Relaxed structures: Fm-3m Ag(100) on Cmce LaOS(201)

6 cells of Ag(100) on 1 of LaOS(201), with [01-1] along [010]; the film is strained by +2.7% and +2.4% in the plane and −3.5% along its normal. The learned potential PET-MAD placed the film on the substrate, for up to three pairs of terminations. DFT then relaxed up to 6 Å on each side of the interface, with the rest of the substrate held and the rest of the film rigid, and the same atoms of each slab alone.

The interface (36 Ag, 18 La, 18 O and 18 S atoms), relaxed in r2SCAN+rVV10:
90
Lattice="5.9275 0 0 -2.9637 8.8638 0 0 0 44.8" pbc="T T F"
S 4.667 0.843 6.564
O 1.775 4.88 6.661
La 0.291 3.347 7.061
S 0.141 0.544 8.089
La 2.875 5.381 8.446
O 4.566 3.624 8.684
O 1.632 3.463 8.949
La 3.195 1.593 9.114
S 0.786 7.49 9.326
S -0.757 6.521 10.399
La 0.094 3.405 10.726
O 1.579 1.47 10.956
O 4.525 1.611 11.044
La 2.972 8.54 11.312
S 2.227 5.52 11.528
S 3.703 4.492 12.638
La 2.964 1.43 12.872
O -1.514 8.43 13.188
O 1.45 8.43 13.188
La 0 6.566 13.504
S 0.739 3.503 13.739
S -0.739 2.513 14.841
La 2.964 8.315 15.075
O -1.45 6.451 15.391
O 1.514 6.451 15.391
La 2.964 4.587 15.707
S 2.224 1.524 15.942
S 3.703 0.535 17.044
La 0 6.336 17.279
O 1.45 4.472 17.595
O 4.413 4.472 17.595
La 0 2.608 17.911
S -2.224 8.409 18.145
S 2.224 7.42 19.247
La 2.964 4.357 19.482
O 1.514 2.494 19.798
O 4.478 2.494 19.798
La 2.964 0.629 20.114
S -0.739 6.431 20.348
S 0.707 5.42 21.487
La 0.029 2.374 21.695
O 1.449 0.496 21.933
O 4.394 0.517 22.031
La 2.908 7.508 22.293
S 3.705 4.393 22.621
S 2.156 3.456 23.706
La 2.899 0.452 23.857
O -1.477 7.459 24.064
O 1.407 7.296 24.315
La -0.172 5.495 24.562
S -0.189 1.66 24.918
La 3.033 7.522 25.96
O -1.584 5.762 26.206
S 1.399 1.332 26.356
Ag 1.343 2.938 28.413
Ag 4.284 2.761 28.46
Ag -1.586 5.672 28.451
Ag 1.329 5.808 28.487
Ag 1.27 8.718 28.595
Ag -1.607 8.787 28.633
Ag -0.144 4.279 30.424
Ag 2.818 4.304 30.412
Ag 2.833 7.227 30.415
Ag -0.163 1.394 30.466
Ag 2.811 1.42 30.481
Ag -0.182 7.209 30.463
Ag 1.333 2.852 32.439
Ag -1.647 5.766 32.426
Ag 1.333 5.787 32.428
Ag -1.638 8.744 32.418
Ag 1.326 8.726 32.414
Ag 4.288 2.839 32.456
Ag -0.156 1.355 34.422
Ag 2.808 1.355 34.422
Ag -0.156 4.309 34.422
Ag 2.808 4.309 34.422
Ag -0.156 7.264 34.422
Ag 2.808 7.264 34.422
Ag 1.323 2.83 36.401
Ag 4.287 2.83 36.401
Ag -1.64 5.785 36.401
Ag 1.323 5.785 36.401
Ag -1.64 8.74 36.401
Ag 1.323 8.74 36.401
Ag -0.16 1.355 38.331
Ag 2.804 1.355 38.331
Ag -0.16 4.31 38.331
Ag 2.804 4.31 38.331
Ag -0.16 7.264 38.331
Ag 2.804 7.264 38.331

The slab of Cmce LaOS(201) alone (18 La, 18 O and 18 S atoms), relaxed in r2SCAN+rVV10:
54
Lattice="5.9275 0 0 -2.9637 8.8638 0 0 0 33.6" pbc="T T F"
S 4.667 0.843 6.887
O 1.775 4.88 6.984
La 0.291 3.347 7.385
S 0.141 0.544 8.412
La 2.875 5.381 8.769
O 4.566 3.624 9.007
O 1.632 3.463 9.272
La 3.195 1.593 9.437
S 0.786 7.49 9.649
S -0.757 6.521 10.722
La 0.094 3.405 11.049
O 1.579 1.47 11.279
O 4.525 1.611 11.367
La 2.972 8.54 11.635
S 2.227 5.52 11.851
S 3.703 4.492 12.961
La 2.964 1.43 13.195
O -1.514 8.43 13.511
O 1.45 8.43 13.511
La 0 6.566 13.827
S 0.739 3.503 14.062
S -0.739 2.513 15.164
La 2.964 8.315 15.398
O -1.45 6.451 15.714
O 1.514 6.451 15.714
La 2.964 4.587 16.03
S 2.224 1.524 16.265
S 3.703 0.535 17.367
La 0 6.336 17.602
O 1.45 4.472 17.918
O 4.413 4.472 17.918
La 0 2.608 18.234
S -2.224 8.409 18.468
S 2.224 7.42 19.57
La 2.964 4.357 19.805
O 1.514 2.494 20.121
O 4.478 2.494 20.121
La 2.964 0.629 20.437
S -0.739 6.431 20.671
S 0.719 5.419 21.785
La 0.033 2.366 22.013
O 1.445 0.483 22.24
O 4.382 0.531 22.382
La 2.88 7.516 22.646
S 3.693 4.385 22.93
S 2.16 3.436 24.026
La 2.857 0.449 24.201
O -1.489 7.421 24.381
O 1.429 7.236 24.69
La -0.162 5.486 24.849
S -0.074 1.475 25.182
La 3.143 7.452 26.321
O -1.365 5.876 26.614
S 1.339 1.188 26.721

The strained slab of Fm-3m Ag(100) alone (36 Ag atoms), relaxed in r2SCAN+rVV10:
36
Lattice="5.9275 0 0 -2.9637 8.8638 0 0 0 23.04" pbc="T T F"
Ag 1.317 2.849 6.627
Ag 4.281 2.849 6.627
Ag -1.646 5.803 6.627
Ag 1.317 5.803 6.627
Ag -1.646 8.758 6.627
Ag 1.317 8.758 6.627
Ag -0.163 1.37 8.558
Ag 2.801 1.37 8.558
Ag -0.163 4.324 8.558
Ag 2.801 4.324 8.558
Ag -0.163 7.279 8.558
Ag 2.801 7.279 8.558
Ag 1.319 2.846 10.537
Ag 4.283 2.846 10.537
Ag -1.644 5.801 10.537
Ag 1.319 5.801 10.537
Ag -1.644 8.755 10.537
Ag 1.319 8.755 10.537
Ag -0.161 1.369 12.503
Ag 2.803 1.369 12.503
Ag -0.161 4.324 12.503
Ag 2.803 4.324 12.503
Ag -0.161 7.279 12.503
Ag 2.803 7.279 12.503
Ag 1.318 2.845 14.483
Ag 4.282 2.845 14.483
Ag -1.646 5.8 14.483
Ag 1.318 5.8 14.483
Ag -1.645 8.754 14.483
Ag 1.318 8.754 14.483
Ag -0.165 1.37 16.413
Ag 2.799 1.37 16.413
Ag -0.165 4.325 16.413
Ag 2.799 4.325 16.413
Ag -0.165 7.279 16.413
Ag 2.799 7.279 16.413
